Relaxed structures: Pm-3m NbIr3(100) on Pm-3n Nb3Sn(100)

2 cells of NbIr3(100) on 1 of Nb3Sn(100), with [01-1] along [010]; the film is strained by −3.8% and −3.8% in the plane and +2.8% along its normal. The learned potential PET-MAD placed the film on the substrate, for up to three pairs of terminations. DFT then relaxed up to 6 Å on each side of the interface, with the rest of the substrate held and the rest of the film rigid, and the same atoms of each slab alone.

The interface (18 Ir, 21 Nb and 5 Sn atoms), relaxed in r2SCAN+rVV10:
44
Lattice="5.2912 0 0 0 5.2912 0 0 0 38.4" pbc="T T F"
Nb 5.271 2.636 7.35
Sn 5.289 5.283 8.336
Nb 2.642 1.393 8.62
Nb 2.644 3.886 8.608
Nb 0.001 2.639 9.787
Nb 1.323 5.288 11.112
Nb 3.969 5.29 11.111
Sn 2.648 2.644 11.228
Nb 0 2.646 12.48
Sn 0 0 13.803
Nb 2.646 1.323 13.803
Nb 2.646 3.968 13.803
Nb 0 2.642 15.18
Sn 2.645 2.628 16.438
Nb 1.329 5.279 16.422
Nb 3.962 5.28 16.421
Nb 5.29 2.646 17.985
Sn 5.29 0.001 18.901
Nb 2.644 3.964 19.022
Nb 2.644 1.335 19.081
Ir 1.266 2.651 21.019
Ir 4.022 2.651 21.019
Ir 1.328 5.29 21.197
Ir 3.96 5.29 21.197
Nb 2.644 1.372 23
Ir 5.289 1.334 23.133
Ir 2.644 3.978 23.119
Nb 5.289 3.958 23.128
Ir 1.321 0.009 25.121
Ir 3.966 0.009 25.121
Ir 1.319 2.653 25.135
Ir 3.969 2.653 25.135
Nb 2.644 1.332 27.106
Ir 5.289 1.33 27.14
Ir 2.643 3.976 27.14
Nb 5.289 3.977 27.106
Ir 1.321 0.006 29.13
Ir 3.968 0.006 29.131
Ir 1.323 2.651 29.131
Ir 3.967 2.652 29.13
Ir 5.29 1.329 31.067
Ir 2.644 3.975 31.067
Nb 2.648 1.332 31.152
Nb 0.002 3.978 31.152

The strained slab of Pm-3m NbIr3(100) alone (18 Ir and 6 Nb atoms), relaxed in r2SCAN+rVV10:
24
Lattice="5.2912 0 0 0 5.2912 0 0 0 23.04" pbc="T T F"
Ir 1.318 2.634 6.534
Ir 3.963 2.634 6.534
Ir 1.318 5.279 6.534
Ir 3.964 5.279 6.534
Nb 2.641 1.311 8.376
Nb 5.286 3.957 8.376
Ir 5.286 1.311 8.49
Ir 2.64 3.957 8.49
Ir 1.318 2.634 10.46
Ir 3.963 2.634 10.46
Ir 1.318 5.279 10.46
Ir 3.963 5.279 10.46
Nb 2.641 1.312 12.436
Nb 5.286 3.957 12.436
Ir 5.286 1.311 12.47
Ir 2.64 3.956 12.47
Ir 1.32 2.632 14.461
Ir 3.964 2.632 14.46
Ir 1.318 5.278 14.46
Ir 3.965 5.277 14.461
Ir 5.286 1.31 16.398
Ir 2.641 3.955 16.398
Nb 2.645 1.312 16.482
Nb 5.29 3.958 16.482

The interface (18 Ir, 21 Nb and 5 Sn atoms), relaxed in r2SCAN+rVV10:
44
Lattice="5.2912 0 0 0 5.2912 0 0 0 38.4" pbc="T T F"
Sn 2.641 2.638 7.504
Nb 1.244 5.28 7.803
Nb 4.038 5.284 7.812
Nb 5.286 2.642 8.832
Nb 2.644 1.316 10.204
Nb 2.643 3.971 10.198
Sn 0 5.288 10.348
Nb 5.288 2.642 11.555
Nb 1.323 0 12.889
Nb 3.968 0 12.889
Sn 2.646 2.646 12.889
Nb 0 2.644 14.207
Nb 2.645 1.333 15.506
Nb 2.645 3.953 15.508
Sn 5.291 5.289 15.588
Nb 5.289 2.643 16.769
Sn 2.639 2.642 18.134
Nb 1.315 5.287 18.328
Nb 3.975 5.287 18.327
Nb 5.281 2.641 19.279
Ir 1.337 1.275 20.945
Ir 3.906 1.276 20.94
Ir 1.337 4.005 20.946
Ir 3.906 4.004 20.94
Nb 5.266 2.64 22.82
Ir 2.622 2.64 22.945
Ir 5.266 5.286 22.914
Nb 2.623 5.286 23.043
Ir 1.295 1.319 24.953
Ir 3.948 1.319 24.953
Ir 1.295 3.961 24.953
Ir 3.948 3.961 24.953
Nb 5.267 2.641 26.933
Nb 2.621 5.287 26.933
Ir 2.621 2.64 26.966
Ir 5.266 5.285 26.966
Ir 1.3 1.315 28.957
Ir 3.944 1.315 28.956
Ir 1.299 3.961 28.956
Ir 3.946 3.961 28.957
Ir 2.621 2.639 30.894
Ir 5.267 5.284 30.894
Nb 5.271 2.641 30.978
Nb 2.626 5.287 30.978

The interface (18 Ir, 21 Nb and 5 Sn atoms), relaxed in r2SCAN+rVV10:
44
Lattice="5.2912 0 0 0 5.2912 0 0 0 38.4" pbc="T T F"
Nb 5.271 2.636 7.286
Sn 5.289 5.283 8.271
Nb 2.644 3.886 8.544
Nb 2.642 1.393 8.556
Nb 0.001 2.639 9.723
Nb 1.323 5.288 11.048
Nb 3.969 5.29 11.047
Sn 2.648 2.644 11.164
Nb 0 2.646 12.416
Sn 0 0 13.739
Nb 2.646 1.323 13.739
Nb 2.646 3.968 13.739
Nb 5.268 2.645 15.106
Nb 1.32 0 16.373
Nb 3.968 0 16.389
Sn 2.632 2.646 16.36
Nb 0.005 2.648 17.833
Sn 5.274 0.003 18.908
Nb 2.65 1.331 18.968
Nb 2.652 3.959 18.968
Ir 1.562 2.635 21.2
Nb 4.286 2.637 21.155
Ir 4.026 5.282 21.273
Nb 1.4 5.28 21.369
Ir 2.788 1.328 23.24
Ir 2.788 3.944 23.24
Ir 0.131 1.325 23.279
Ir 0.131 3.948 23.279
Ir 1.456 2.636 25.274
Nb 4.096 2.636 25.314
Nb 1.473 5.282 25.264
Ir 4.111 5.282 25.27
Ir 0.139 1.313 27.277
Ir 2.783 1.314 27.279
Ir 0.138 3.96 27.279
Ir 2.784 3.959 27.277
Ir 1.462 2.636 29.282
Nb 4.108 2.635 29.325
Nb 1.462 5.281 29.325
Ir 4.107 5.281 29.282
Ir 0.141 1.311 31.199
Ir 2.785 1.312 31.198
Ir 0.14 3.958 31.198
Ir 2.787 3.956 31.199

The strained slab of Pm-3m NbIr3(100) alone (18 Ir and 6 Nb atoms), relaxed in r2SCAN+rVV10:
24
Lattice="5.2912 0 0 0 5.2912 0 0 0 23.04" pbc="T T F"
Nb 4.088 2.637 6.47
Nb 1.443 5.282 6.47
Ir 1.442 2.637 6.629
Ir 4.088 5.283 6.629
Ir 0.12 1.314 8.555
Ir 2.765 1.314 8.555
Ir 0.12 3.96 8.555
Ir 2.765 3.96 8.555
Ir 1.442 2.637 10.559
Nb 4.088 2.637 10.569
Nb 1.443 5.282 10.569
Ir 4.088 5.283 10.559
Ir 0.12 1.314 12.558
Ir 2.765 1.315 12.56
Ir 0.119 3.96 12.56
Ir 2.766 3.959 12.558
Ir 1.443 2.636 14.563
Nb 4.089 2.636 14.607
Nb 1.443 5.282 14.607
Ir 4.088 5.282 14.563
Ir 0.122 1.312 16.48
Ir 2.766 1.313 16.48
Ir 0.121 3.958 16.48
Ir 2.768 3.957 16.48
